Relaxed point defects in Sr3Sc2Zn2As2O5 (I4/mmm)

Each is one defect in a periodic cell, named by the atoms that it adds and removes. Nearby atoms may have rearranged, and its site needn't be the most stable one. Unless it was free, the lattice is the bulk crystal's, which may come from another functional.

Zn in place of one As atom (As17O45Sc18Sr27Zn19, charge -3), loosely relaxed in r2SCAN:
126
Lattice="12.3471 0 0 0 12.3471 0 6.1735 6.1735 13.6339" pbc="T T T"
Sr 1.971 1.982 0.103
Sr 10.37 1.977 0.106
Sr 1.977 10.37 0.109
Sr 10.369 10.378 0.102
O 12.348 2.094 1.967
Sc 4.14 4.139 1.97
Sc 8.207 4.14 1.969
Sc 12.347 4.18 1.959
Sc 4.141 8.206 1.969
Sc 8.208 8.207 1.969
Sc 12.344 8.168 1.956
O 12.348 10.255 1.956
O 2.093 12.347 1.955
Sc 8.168 12.348 1.96
O 10.254 12.347 1.966
Sc 12.348 12.348 2.039
Sc 4.181 12.35 1.956
O 4.116 2.065 2.199
O 8.233 2.064 2.191
O 2.063 4.118 2.192
O 10.284 4.116 2.192
O 2.062 8.232 2.182
O 10.283 8.233 2.198
O 4.117 10.285 2.184
O 8.231 10.285 2.192
O 6.174 4.111 2.332
O 4.11 6.174 2.335
O 8.237 6.174 2.331
O 6.174 8.238 2.335
O 12.348 6.174 2.405
O 6.174 12.348 2.407
Sr 2.056 2.059 3.715
Sr 10.291 2.057 3.72
Sr 2.056 10.292 3.718
Sr 10.289 10.292 3.718
Sr 6.174 2.069 3.771
Sr 2.067 6.174 3.77
Sr 6.173 6.174 3.769
Sr 10.28 6.175 3.769
Sr 6.174 10.281 3.77
Zn 12.349 12.349 4.989
As 4.103 4.102 5.344
As 8.241 4.104 5.344
As 12.347 4.12 5.313
As 4.103 8.243 5.345
As 8.239 8.241 5.346
As 12.348 8.228 5.318
As 4.118 12.346 5.315
As 8.226 12.346 5.318
Zn 12.349 10.491 6.604
Zn 10.49 12.35 6.602
Zn 14.203 12.346 6.605
Zn 12.346 14.205 6.603
Zn 6.172 4.092 6.848
Zn 4.093 6.172 6.847
Zn 8.255 6.17 6.846
Zn 12.345 6.172 6.775
Zn 6.17 8.255 6.847
Zn 6.171 12.344 6.775
Zn 10.328 4.057 6.869
Zn 14.361 4.057 6.87
Zn 10.326 8.284 6.868
Zn 14.363 8.287 6.871
Zn 4.058 10.329 6.869
Zn 8.285 10.327 6.869
Zn 4.059 14.361 6.87
Zn 8.286 14.363 6.87
As 10.285 6.171 8.347
As 14.408 6.172 8.344
As 6.172 10.285 8.346
As 6.174 14.407 8.345
As 6.176 6.175 8.376
As 10.266 10.265 8.4
As 14.43 10.264 8.406
As 10.264 14.428 8.406
As 14.429 14.427 8.403
Sr 12.346 8.26 9.846
Sr 8.261 12.345 9.848
Sr 12.348 12.347 9.781
Sr 16.434 12.348 9.845
Sr 12.347 16.433 9.846
Sr 8.246 8.245 9.96
Sr 16.45 8.243 9.961
Sr 8.245 16.448 9.965
Sr 16.451 16.449 9.96
O 12.348 6.174 11.235
O 6.174 12.346 11.235
O 12.348 10.306 11.373
O 10.307 12.346 11.369
O 14.389 12.347 11.372
O 12.349 14.388 11.368
O 8.254 6.173 11.507
O 16.442 6.172 11.499
O 10.316 8.234 11.457
O 14.376 8.233 11.463
O 6.175 8.253 11.497
O 8.234 10.316 11.462
O 16.462 10.317 11.464
O 8.234 14.376 11.47
O 16.461 14.377 11.455
O 6.173 16.441 11.509
O 10.318 16.461 11.471
O 14.377 16.46 11.461
Sc 10.298 10.297 11.64
Sc 14.398 10.297 11.638
Sc 10.299 14.396 11.641
Sc 14.398 14.397 11.639
Sc 6.174 6.174 11.672
Sc 10.338 6.175 11.659
Sc 14.359 6.174 11.656
Sc 6.174 10.336 11.656
Sc 6.173 14.357 11.659
Sr 12.349 12.347 13.446
O 10.599 6.184 13.624
O 14.111 6.173 13.624
O 18.511 6.185 13.622
Sr 12.352 8.255 13.551
O 10.404 10.407 13.628
O 14.289 10.405 13.628
O 6.175 10.583 13.624
Sr 8.255 12.348 13.557
Sr 16.442 12.341 13.55
O 18.509 14.097 13.624
O 10.416 14.279 13.628
O 14.289 14.29 13.628
Sr 12.347 16.441 13.557

Zn in place of one As atom (As17O45Sc18Sr27Zn19, charge +2, atomic moments summing to 0.5 μB), loosely relaxed in r2SCAN:
126
Lattice="12.3471 0 0 0 12.3471 0 6.1735 6.1735 13.6339" pbc="T T T"
O 8.445 0.022 0.004
O 12.328 3.904 0.003
O 0.02 8.446 0.004
O 3.903 12.33 0.003
O 12.347 12.347 0.004
Sr 6.161 2.057 0.065
Sr 2.056 6.161 0.062
Sr 6.172 6.174 0.062
Sr 10.287 6.182 0.065
Sr 6.184 10.287 0.061
Sc 4.112 4.112 1.954
Sc 8.24 4.107 1.964
Sc 12.346 4.067 1.969
Sc 4.108 8.239 1.963
Sc 8.234 8.234 1.954
Sc 12.349 8.28 1.969
Sc 4.067 12.345 1.968
Sc 8.28 12.348 1.969
Sc 12.348 12.346 1.97
O 12.348 6.174 2.068
O 6.173 12.347 2.069
O 4.132 2.057 2.2
O 8.226 2.055 2.229
O 2.057 4.131 2.2
O 6.176 4.116 2.175
O 10.293 4.123 2.229
O 4.118 6.176 2.176
O 8.232 6.171 2.175
O 2.056 8.225 2.229
O 6.172 8.23 2.177
O 10.29 8.216 2.2
O 4.124 10.292 2.228
O 8.217 10.29 2.2
O 12.346 2.031 2.409
O 12.349 10.315 2.412
O 2.032 12.345 2.411
O 10.316 12.348 2.41
Sr 2.097 2.097 3.719
Sr 6.177 2.056 3.675
Sr 10.258 2.091 3.733
Sr 2.057 6.177 3.674
Sr 6.174 6.174 3.685
Sr 10.291 6.171 3.676
Sr 2.092 10.257 3.733
Sr 6.171 10.291 3.676
Sr 10.252 10.251 3.72
As 4.139 4.139 5.269
As 8.224 4.12 5.263
As 12.376 4.151 5.275
As 4.12 8.226 5.264
As 8.206 8.205 5.268
As 12.321 8.195 5.277
As 8.195 12.32 5.277
As 4.15 12.374 5.277
Zn 12.348 12.348 5.737
Zn 6.19 4.135 6.8
Zn 10.283 4.114 6.757
Zn 14.466 4.212 6.799
Zn 4.137 6.19 6.799
Zn 8.21 6.154 6.799
Zn 10.227 8.135 6.794
Zn 6.154 8.209 6.799
Zn 14.408 8.228 6.762
Zn 8.134 10.226 6.794
Zn 4.114 10.283 6.76
Zn 8.227 14.408 6.761
Zn 4.212 14.466 6.799
Zn 12.348 6.173 6.862
Zn 12.184 10.098 6.854
Zn 10.097 12.184 6.853
Zn 6.174 12.347 6.863
Zn 14.596 12.512 6.855
Zn 12.512 14.596 6.855
As 14.304 10.388 8.186
As 10.387 14.305 8.187
As 10.287 6.121 8.332
As 6.172 6.172 8.32
As 14.408 6.226 8.336
As 6.121 10.286 8.333
As 6.226 14.406 8.337
As 10.2 10.202 8.356
As 14.492 14.492 8.36
Sr 8.205 8.207 9.9
Sr 16.464 8.231 9.892
Sr 12.347 12.347 9.916
Sr 8.23 16.463 9.891
Sr 16.489 16.489 9.901
Sr 12.339 8.21 9.963
Sr 8.208 12.338 9.963
Sr 16.486 12.355 9.964
Sr 12.356 16.487 9.964
O 8.22 6.167 11.359
O 16.475 6.18 11.36
O 6.167 8.22 11.36
O 10.266 8.221 11.413
O 14.417 8.239 11.374
O 8.221 10.267 11.414
O 12.345 10.283 11.373
O 16.456 10.277 11.373
O 10.283 12.345 11.371
O 14.411 12.35 11.371
O 8.239 14.417 11.377
O 12.35 14.412 11.37
O 16.473 14.429 11.415
O 6.181 16.475 11.359
O 10.277 16.456 11.377
O 14.427 16.474 11.416
O 12.348 6.174 11.538
O 6.174 12.348 11.538
Sc 6.174 6.174 11.648
Sc 10.29 10.29 11.644
Sc 14.405 14.405 11.644
Sc 10.267 6.165 11.671
Sc 14.429 6.183 11.673
Sc 6.165 10.267 11.671
Sc 14.397 10.298 11.654
Sc 6.183 14.428 11.672
Sc 10.299 14.396 11.653
Sr 8.264 8.263 13.53
Sr 16.441 8.254 13.527
Sr 8.255 16.44 13.521
Sr 16.431 16.43 13.532
O 10.278 10.281 13.615
O 14.428 10.27 13.622
O 10.273 14.425 13.62
O 14.412 14.414 13.616

Zn in place of one As atom (As17O45Sc18Sr27Zn19, charge -2, atomic moments summing to 0.5 μB), loosely relaxed in r2SCAN:
126
Lattice="12.3471 0 0 0 12.3471 0 6.1735 6.1735 13.6339" pbc="T T T"
Sr 1.974 1.987 0.095
Sr 10.37 1.978 0.097
Sr 1.977 10.371 0.095
Sr 10.363 10.373 0.096
O 12.347 2.092 1.994
Sc 4.14 4.139 1.963
Sc 8.208 4.138 1.969
Sc 12.344 4.18 1.957
Sc 4.14 8.207 1.968
Sc 8.208 8.207 1.962
Sc 12.347 8.166 1.953
O 12.35 10.256 1.976
O 2.093 12.345 1.976
Sc 4.182 12.347 1.953
Sc 8.168 12.35 1.957
O 10.256 12.348 1.993
Sc 12.348 12.347 2.03
O 4.116 2.063 2.181
O 8.238 2.063 2.199
O 2.062 4.116 2.175
O 10.283 4.11 2.2
O 2.063 8.236 2.191
O 10.284 8.233 2.182
O 4.113 10.284 2.192
O 8.233 10.285 2.175
O 6.174 4.11 2.318
O 4.109 6.173 2.322
O 8.238 6.173 2.317
O 6.174 8.237 2.32
O 12.347 6.173 2.407
O 6.175 12.347 2.409
Sr 2.062 2.063 3.702
Sr 10.288 2.06 3.703
Sr 2.061 10.287 3.699
Sr 10.286 10.286 3.703
Sr 6.172 2.073 3.757
Sr 2.071 6.171 3.755
Sr 6.174 6.173 3.755
Sr 10.275 6.176 3.756
Sr 6.176 10.276 3.756
Zn 12.354 12.342 5.041
As 4.102 4.103 5.336
As 8.238 4.101 5.33
As 12.356 4.098 5.312
As 4.101 8.24 5.329
As 8.244 8.244 5.341
As 12.337 8.245 5.311
As 8.249 12.338 5.314
As 4.102 12.357 5.311
Zn 12.261 10.448 6.697
Zn 10.456 12.266 6.698
Zn 14.247 12.434 6.697
Zn 12.43 14.239 6.699
Zn 6.174 4.1 6.843
Zn 10.321 4.062 6.839
Zn 4.1 6.174 6.841
Zn 8.247 6.167 6.839
Zn 12.348 6.172 6.787
Zn 6.167 8.247 6.84
Zn 14.37 8.285 6.841
Zn 4.063 10.323 6.836
Zn 6.175 12.348 6.787
Zn 8.285 14.371 6.845
Zn 14.384 4.086 6.867
Zn 10.307 8.261 6.868
Zn 8.262 10.309 6.867
Zn 4.086 14.386 6.867
As 10.286 6.154 8.338
As 14.406 6.194 8.338
As 6.154 10.288 8.337
As 14.379 10.318 8.331
As 6.192 14.406 8.341
As 10.314 14.384 8.341
As 6.176 6.175 8.374
As 10.231 10.233 8.436
As 14.463 14.462 8.435
Sr 12.346 12.347 9.814
Sr 12.342 8.256 9.856
Sr 8.254 12.342 9.858
Sr 16.439 12.35 9.856
Sr 12.351 16.44 9.858
Sr 8.234 8.234 9.978
Sr 16.448 8.245 9.958
Sr 8.245 16.447 9.966
Sr 16.461 16.46 9.979
O 12.348 6.175 11.24
O 6.172 12.345 11.241
O 14.377 8.241 11.429
O 12.346 10.305 11.367
O 16.454 10.316 11.43
O 10.304 12.346 11.362
O 14.389 12.348 11.366
O 8.24 14.377 11.439
O 12.349 14.39 11.363
O 10.316 16.454 11.44
O 8.252 6.167 11.511
O 16.442 6.18 11.498
O 10.314 8.229 11.465
O 6.167 8.251 11.496
O 8.228 10.314 11.47
O 16.466 14.38 11.464
O 6.18 16.442 11.514
O 14.38 16.466 11.471
Sc 10.294 10.295 11.64
Sc 14.394 10.3 11.645
Sc 10.301 14.393 11.647
Sc 14.4 14.4 11.639
Sc 6.173 6.175 11.675
Sc 10.336 6.169 11.659
Sc 14.36 6.181 11.655
Sc 6.167 10.334 11.655
Sc 6.178 14.358 11.659
Sr 12.348 12.347 13.468
O 14.122 6.194 13.622
O 18.509 6.187 13.626
Sr 12.34 8.253 13.559
O 10.406 10.409 13.624
O 14.296 10.397 13.626
O 18.502 10.569 13.622
Sr 8.253 12.336 13.565
Sr 16.442 12.352 13.557
O 6.182 14.102 13.622
O 10.407 14.285 13.627
O 14.287 14.287 13.623
Sr 12.357 16.442 13.564
O 10.592 18.511 13.622

Zn in place of one Sc atom (As18O45Sc17Sr27Zn19, charge -1), loosely relaxed in r2SCAN:
126
Lattice="12.3471 0 0 0 12.3471 0 6.1735 6.1735 13.6339" pbc="T T T"
O 4.249 4.236 0
O 8.124 4.223 0
O 12.333 4.289 0.001
O 0.009 8.076 0.002
O 4.209 8.113 -0.001
O 8.15 8.147 0
O 4.31 12.344 0
O 8.082 12.328 0.002
Sr 1.893 1.903 0.135
Sr 1.88 10.427 0.147
Sr 10.424 1.91 0.156
Sr 10.412 10.438 0.162
Sc 4.125 4.127 1.971
Sc 8.219 4.125 1.974
Sc 12.343 4.152 1.974
Sc 4.122 8.221 1.972
Sc 8.222 8.224 1.975
Sc 12.343 8.198 1.979
Sc 4.15 12.344 1.97
Sc 8.194 12.345 1.981
Zn 12.343 12.346 1.989
O 12.346 2.075 2.077
O 12.348 10.277 2.085
O 2.071 12.349 2.07
O 10.274 12.348 2.087
O 4.114 2.061 2.207
O 8.236 2.06 2.209
O 2.059 4.111 2.206
O 10.283 4.11 2.219
O 2.058 8.237 2.218
O 10.286 8.238 2.222
O 4.11 10.285 2.217
O 8.24 10.287 2.227
O 6.173 4.115 2.3
O 4.114 6.174 2.298
O 8.235 6.175 2.284
O 12.346 6.175 2.345
O 6.173 8.234 2.281
O 6.173 12.346 2.348
Sr 2.024 2.025 3.662
Sr 10.32 2.026 3.67
Sr 6.171 2.073 3.737
Sr 2.073 6.173 3.736
Sr 6.173 6.175 3.746
Sr 10.273 6.173 3.736
Sr 2.024 10.325 3.67
Sr 6.17 10.272 3.737
Sr 10.323 10.323 3.676
As 4.11 4.111 5.301
As 8.234 4.11 5.304
As 12.35 4.099 5.292
As 4.109 8.236 5.303
As 8.231 8.233 5.306
As 12.345 8.246 5.294
As 4.097 12.35 5.291
As 8.244 12.347 5.294
As 12.35 12.349 5.301
Zn 6.171 4.118 6.825
Zn 10.284 4.112 6.809
Zn 14.409 4.112 6.81
Zn 4.117 6.172 6.824
Zn 8.228 6.171 6.828
Zn 12.349 6.173 6.808
Zn 6.168 8.229 6.828
Zn 10.283 8.236 6.812
Zn 14.408 8.238 6.811
Zn 4.111 10.285 6.808
Zn 8.235 10.285 6.813
Zn 12.35 10.287 6.82
Zn 6.171 12.35 6.807
Zn 10.287 12.349 6.819
Zn 14.408 12.351 6.819
Zn 4.112 14.409 6.809
Zn 8.237 14.409 6.812
Zn 12.352 14.407 6.818
As 10.283 6.173 8.328
As 14.411 6.175 8.326
As 6.172 10.286 8.327
As 10.287 10.287 8.329
As 14.41 10.289 8.327
As 6.175 14.411 8.327
As 10.29 14.411 8.326
As 14.409 14.409 8.33
As 6.173 6.173 8.36
Sr 12.349 8.238 9.888
Sr 8.236 12.347 9.888
Sr 16.454 12.349 9.885
Sr 12.35 12.35 9.89
Sr 12.35 16.455 9.884
Sr 8.241 8.244 9.973
Sr 16.449 8.242 9.963
Sr 8.24 16.451 9.966
Sr 16.45 16.451 9.956
O 12.348 6.173 11.317
O 6.172 12.349 11.32
O 16.447 6.173 11.45
O 10.321 8.236 11.412
O 14.375 8.234 11.409
O 8.235 10.32 11.415
O 12.348 10.296 11.352
O 16.456 10.319 11.398
O 10.294 12.348 11.351
O 14.402 12.349 11.371
O 8.233 14.375 11.4
O 12.347 14.403 11.373
O 16.46 14.377 11.395
O 10.319 16.458 11.4
O 14.377 16.46 11.393
O 8.244 6.177 11.472
O 6.172 8.245 11.466
O 6.174 16.45 11.451
Sc 6.167 6.172 11.649
Sc 10.314 6.172 11.667
Sc 14.381 6.172 11.662
Sc 6.169 10.315 11.667
Sc 10.295 10.298 11.665
Sc 14.398 10.293 11.663
Sc 6.171 14.384 11.663
Sc 10.291 14.399 11.662
Sc 14.402 14.404 11.661
O 6.159 6.168 13.601
Sr 12.331 8.24 13.59
Sr 12.341 12.346 13.594
Sr 16.439 12.344 13.589
Sr 8.233 12.353 13.589
Sr 12.34 16.452 13.587

Sc in place of one O atom (As18O44Sc19Sr27Zn18, charge +1), loosely relaxed in r2SCAN:
126
Lattice="12.3471 0 0 0 12.3471 0 6.1735 6.1735 13.6339" pbc="T T T"
Sc 8.192 4.14 1.926
Sc 12.441 4.281 1.89
Sc 12.441 12.181 1.888
Sc 8.193 12.322 1.927
Sc 4.128 4.091 1.969
Sc 4.151 8.234 1.971
Sc 8.235 8.233 1.953
Sc 12.37 8.231 1.969
Sc 4.13 12.37 1.97
Sc 10.39 2.059 2.22
O 6.196 4.068 2.249
O 10.343 4.087 2.181
O 8.236 6.149 2.166
O 4.148 6.159 2.179
O 2.09 8.232 2.166
O 10.286 8.231 2.17
O 4.149 10.306 2.19
O 8.236 10.314 2.175
O 10.344 12.376 2.181
O 4.116 2.057 2.277
O 2.056 4.065 2.276
O 6.193 8.23 2.312
O 2.056 12.398 2.27
O 6.197 12.394 2.251
O 8.39 2.058 2.44
O 12.351 6.21 2.399
O 12.35 10.253 2.398
Sr 2.099 6.181 3.749
Sr 6.181 6.166 3.744
Sr 10.279 6.171 3.748
Sr 6.182 10.297 3.748
Sr 10.279 10.292 3.748
Sr 2.083 2.058 3.818
Sr 6.185 2.058 3.784
Sr 2.099 10.285 3.751
Sr 10.2 14.409 4.942
As 4.125 4.121 5.314
As 4.123 8.232 5.308
As 8.253 8.231 5.307
As 12.357 8.234 5.334
As 4.127 12.343 5.318
As 12.38 4.139 5.403
As 8.182 4.187 5.421
As 8.18 12.275 5.423
As 12.376 12.33 5.399
Zn 14.452 4.127 6.84
Zn 4.131 6.173 6.809
Zn 12.368 6.203 6.846
Zn 6.187 8.231 6.798
Zn 10.3 8.235 6.82
Zn 14.412 8.232 6.825
Zn 4.132 10.292 6.811
Zn 12.371 10.263 6.844
Zn 14.448 12.335 6.839
Zn 4.12 14.404 6.804
Zn 6.123 4.138 6.871
Zn 10.298 4.282 6.942
Zn 8.217 6.234 6.866
Zn 8.224 10.232 6.866
Zn 10.301 12.187 6.944
Zn 6.128 12.322 6.868
Zn 8.066 14.408 6.957
Zn 12.503 14.409 6.97
As 14.436 6.164 8.349
As 10.283 14.408 8.282
As 6.169 6.2 8.364
As 10.285 6.241 8.406
As 10.29 10.228 8.406
As 6.173 10.257 8.359
As 14.435 10.294 8.351
As 6.1 14.402 8.393
As 14.496 14.404 8.398
Sr 16.471 8.234 9.696
Sr 12.364 8.232 9.832
Sr 8.254 12.355 9.84
Sr 8.253 16.456 9.84
Sr 8.214 8.232 9.9
Sr 12.353 12.341 9.853
Sr 16.459 12.329 9.871
Sr 12.352 16.468 9.851
Sr 16.459 16.477 9.869
O 14.448 8.231 11.26
O 6.173 12.379 11.253
O 12.359 14.404 11.264
O 6.172 16.429 11.253
O 8.251 6.153 11.362
O 12.347 6.203 11.351
O 16.48 6.161 11.445
O 10.273 8.232 11.446
O 8.251 10.311 11.356
O 12.347 10.26 11.355
O 16.482 10.3 11.446
O 10.3 12.348 11.443
O 14.404 12.34 11.446
O 10.3 16.463 11.436
O 14.402 16.468 11.442
O 8.268 14.406 11.485
Sc 6.228 6.109 11.635
Sc 10.307 6.17 11.612
Sc 14.372 6.157 11.598
O 6.192 8.231 11.558
Sc 10.307 10.293 11.614
Sc 14.373 10.305 11.601
Sc 6.229 10.354 11.637
Sc 6.202 14.404 11.603
Sc 10.344 14.407 11.61
Sc 14.383 14.405 11.634
O 16.454 14.405 11.553
Sr 16.384 8.228 12.866
Sr 8.431 8.23 13.505
Sr 12.333 8.232 13.479
Sr 8.359 12.398 13.508
Sr 16.564 12.422 13.488
Sr 8.355 16.409 13.502
Sr 16.564 16.387 13.48
O 10.263 6.234 13.614
O 14.301 6.349 13.594
O 14.307 10.104 13.595
O 10.251 10.221 13.615
O 6.315 10.75 13.586
Sr 12.357 12.43 13.626
O 6.162 14.408 13.61
O 10.461 14.411 13.61
O 14.188 14.409 13.617
Sr 12.356 16.395 13.618
O 6.311 18.059 13.584

Sc in place of one O atom (As18O44Sc19Sr27Zn18, charge +3), loosely relaxed in r2SCAN:
126
Lattice="12.3471 0 0 0 12.3471 0 6.1735 6.1735 13.6339" pbc="T T T"
O 4.182 4.21 0.006
Sr 6.128 6.131 0
O 12.177 8.226 0.034
Sr 6.126 10.33 0.006
O 4.183 12.256 0.006
Sr 5.943 2.06 0.09
O 0.343 0.439 0.187
O 0.345 3.684 0.19
Sc 11.601 2.062 0.922
O 10.462 3.627 1.872
Sc 8.205 4.114 1.917
Sc 8.312 8.232 1.931
Sc 8.204 12.348 1.918
O 10.461 12.836 1.867
Sc 4.154 4.173 2.017
Sc 4.149 8.23 1.954
Sc 12.335 8.231 1.987
Sc 4.154 12.29 2.017
O 4.183 2.058 2.075
O 8.081 2.058 2.084
O 6.254 8.231 2.121
Sc 12.526 4.275 2.181
O 8.406 6.134 2.165
O 2.066 8.233 2.188
O 8.405 10.33 2.17
Sc 12.524 12.189 2.174
O 6.208 4.18 2.275
O 4.173 6.205 2.256
O 12.312 6.188 2.304
O 4.174 10.257 2.253
O 12.308 10.276 2.292
O 6.207 12.28 2.278
O 2.142 4.151 2.446
O 10.316 8.231 2.394
O 2.141 12.311 2.442
Sr 6.186 2.058 3.732
Sr 6.233 6.209 3.73
Sr 6.235 10.252 3.732
Sr 2.211 2.057 3.844
Sr 2.15 6.263 3.808
Sr 10.283 6.253 3.832
Sr 2.149 10.203 3.805
Sr 10.285 10.21 3.833
Sr 10.184 2.056 3.86
As 12.346 4.117 5.25
As 12.345 12.348 5.249
As 4.17 4.119 5.309
As 8.251 4.118 5.269
As 4.164 8.233 5.332
As 8.233 8.23 5.325
As 4.168 12.347 5.307
As 8.254 12.339 5.271
As 12.381 8.236 5.359
Zn 6.193 4.125 6.82
Zn 10.286 4.118 6.8
Zn 14.439 4.117 6.792
Zn 4.141 6.172 6.833
Zn 8.221 6.163 6.828
Zn 12.346 6.16 6.831
Zn 10.288 8.23 6.848
Zn 4.142 10.293 6.832
Zn 8.225 10.295 6.833
Zn 12.35 10.308 6.837
Zn 6.194 12.345 6.819
Zn 10.288 12.346 6.802
Zn 14.439 12.344 6.79
Zn 4.15 14.405 6.844
Zn 8.213 14.401 6.812
Zn 12.342 14.408 6.775
Zn 6.195 8.231 6.855
Zn 14.437 8.232 6.874
As 6.175 6.164 8.349
As 10.26 6.158 8.329
As 14.416 6.151 8.336
As 6.177 10.305 8.348
As 10.265 10.303 8.333
As 14.42 10.316 8.338
As 10.266 14.406 8.308
As 14.398 14.403 8.29
As 6.196 14.407 8.358
Sr 12.309 12.394 9.828
Sr 12.309 16.417 9.827
Sr 8.213 8.234 9.904
Sr 12.281 8.233 9.851
Sr 16.47 8.231 9.921
Sr 8.174 12.324 9.93
Sr 16.51 12.317 9.911
Sr 8.175 16.486 9.931
Sr 16.511 16.494 9.913
O 12.293 6.098 11.232
O 12.293 10.368 11.235
O 6.174 8.233 11.291
O 14.286 8.232 11.286
O 16.474 14.406 11.323
O 14.43 16.446 11.348
O 8.222 6.188 11.431
O 8.222 10.278 11.433
O 10.224 12.366 11.406
O 14.431 12.365 11.355
O 12.347 14.406 11.414
O 10.224 16.444 11.409
Sc 14.293 6.104 11.527
Sc 14.294 10.359 11.527
O 8.193 14.406 11.51
Sc 10.288 6.142 11.626
O 16.426 6.228 11.617
O 10.315 8.232 11.551
O 16.426 10.236 11.616
Sc 10.287 10.322 11.626
O 6.146 12.288 11.631
Sc 10.299 14.405 11.617
Sc 14.4 14.407 11.591
O 6.149 16.522 11.639
Sc 6.144 14.404 11.707
Sc 6.184 6.266 11.824
Sc 6.183 10.199 11.825
Sr 15.452 8.229 13.325
Sr 8.567 8.232 13.55
Sr 8.346 12.443 13.495
Sr 16.371 12.423 13.488
Sr 8.347 16.362 13.498
Sr 16.374 16.391 13.489
O 14.124 6.147 13.558
O 14.127 10.311 13.558
O 10.244 14.403 13.608
O 14.625 14.409 13.584

Sc in place of one O atom (As18O44Sc19Sr27Zn18, charge +5), loosely relaxed in r2SCAN:
126
Lattice="12.3471 0 0 0 12.3471 0 6.1735 6.1735 13.6339" pbc="T T T"
O 3.791 0.15 0
Sc 10.711 0.518 0.003
O 8.674 0.695 0.002
Sr 6.112 2.029 0.005
O 4.137 3.913 0
O 8.109 4.285 0.001
Sr 6.132 6.08 0.003
Sr 10.313 6.401 0
O 0.064 8.075 0
O 8.235 8.058 0.001
O 4.066 8.266 -0.001
Sr 6.002 10.242 0.005
O 11.962 1.707 1.428
O 10.409 11.873 1.71
O 6.218 12.365 1.821
Sc 4.088 12.394 1.936
Sc 8.237 12.395 1.897
Sc 4.104 4.045 1.97
Sc 8.147 4.17 2.046
Sc 12.37 4.223 1.986
Sc 4.122 8.182 1.98
Sc 8.161 8.186 1.987
Sc 12.427 8.204 2.005
O 4.066 6.112 2.128
O 10.307 8.22 2.114
O 4.107 10.31 2.139
O 8.171 10.292 2.117
O 12.55 10.286 2.108
O 2.007 3.91 2.214
O 10.297 4.152 2.228
O 6.145 8.201 2.247
O 6.153 4.112 2.263
O 2.098 8.185 2.269
O 2.03 12.489 2.332
O 4.199 2.035 2.391
O 8.295 2.066 2.395
O 8.211 6.173 2.358
O 12.408 6.161 2.351
Sc 12.427 12.274 2.386
Sr 10.223 10.184 3.668
Sr 6.174 10.294 3.664
Sr 6.202 2.072 3.788
Sr 10.208 2.212 3.839
Sr 2.112 6.146 3.774
Sr 6.131 6.159 3.775
Sr 10.285 6.198 3.763
Sr 2.173 10.234 3.759
Sr 2.244 2.092 3.911
As 8.236 12.336 5.235
As 12.323 12.385 5.182
As 12.379 4.106 5.27
As 4.144 8.206 5.344
As 8.222 8.22 5.327
As 12.373 8.231 5.263
As 4.181 12.326 5.31
As 4.158 4.145 5.383
As 8.215 4.15 5.37
Zn 12.358 10.281 6.729
Zn 10.283 12.347 6.74
Zn 10.327 4.121 6.823
Zn 12.383 6.174 6.796
Zn 10.33 8.231 6.782
Zn 14.412 8.23 6.821
Zn 6.183 8.265 6.834
Zn 4.15 10.292 6.819
Zn 8.252 10.301 6.778
Zn 6.208 12.342 6.842
Zn 14.44 12.354 6.771
Zn 8.243 14.399 6.813
Zn 12.356 14.439 6.799
Zn 6.184 4.103 6.902
Zn 14.425 4.126 6.861
Zn 4.11 6.177 6.892
Zn 8.271 6.181 6.857
Zn 4.159 14.402 6.852
As 10.356 6.157 8.326
As 10.333 10.319 8.255
As 14.387 10.327 8.265
As 10.319 14.377 8.29
As 14.396 14.392 8.304
As 6.156 6.21 8.448
As 14.412 6.165 8.4
As 6.208 10.275 8.368
As 6.202 14.402 8.371
Sr 8.418 8.265 9.727
Sr 16.388 8.381 9.8
Sr 12.378 8.243 9.852
Sr 8.286 12.318 9.861
Sr 12.307 12.333 9.859
Sr 16.459 12.365 9.87
Sr 8.349 16.406 9.873
Sr 16.4 16.356 9.966
Sr 12.348 16.47 9.971
Sc 6.253 6.101 11.246
O 10.372 8.209 11.246
O 14.474 8.238 11.244
O 8.201 6.317 11.313
O 6.237 12.334 11.282
O 14.384 12.347 11.276
O 8.183 10.086 11.425
O 12.329 10.287 11.37
O 16.469 10.33 11.406
O 8.273 14.361 11.37
O 12.322 14.379 11.385
O 10.24 12.287 11.505
O 16.481 14.391 11.516
O 6.378 16.458 11.517
O 10.279 16.484 11.495
O 14.348 16.466 11.514
Sc 14.322 10.345 11.589
Sc 6.196 10.393 11.644
Sc 6.253 14.377 11.628
Sc 14.336 14.36 11.648
Sc 10.263 6.221 11.698
Sc 14.412 6.22 11.741
Sc 10.281 10.219 11.664
Sc 10.299 14.356 11.652
O 12.394 6.191 11.812
O 16.588 5.692 11.933
O 5.778 7.891 12.182
Sr 8.105 8.272 13.63
Sr 16.363 9.268 13.631
O 18.482 10.63 13.632
Sr 8.279 12.382 13.63
Sr 16.388 15.957 13.631
Sr 8.36 16.28 13.628
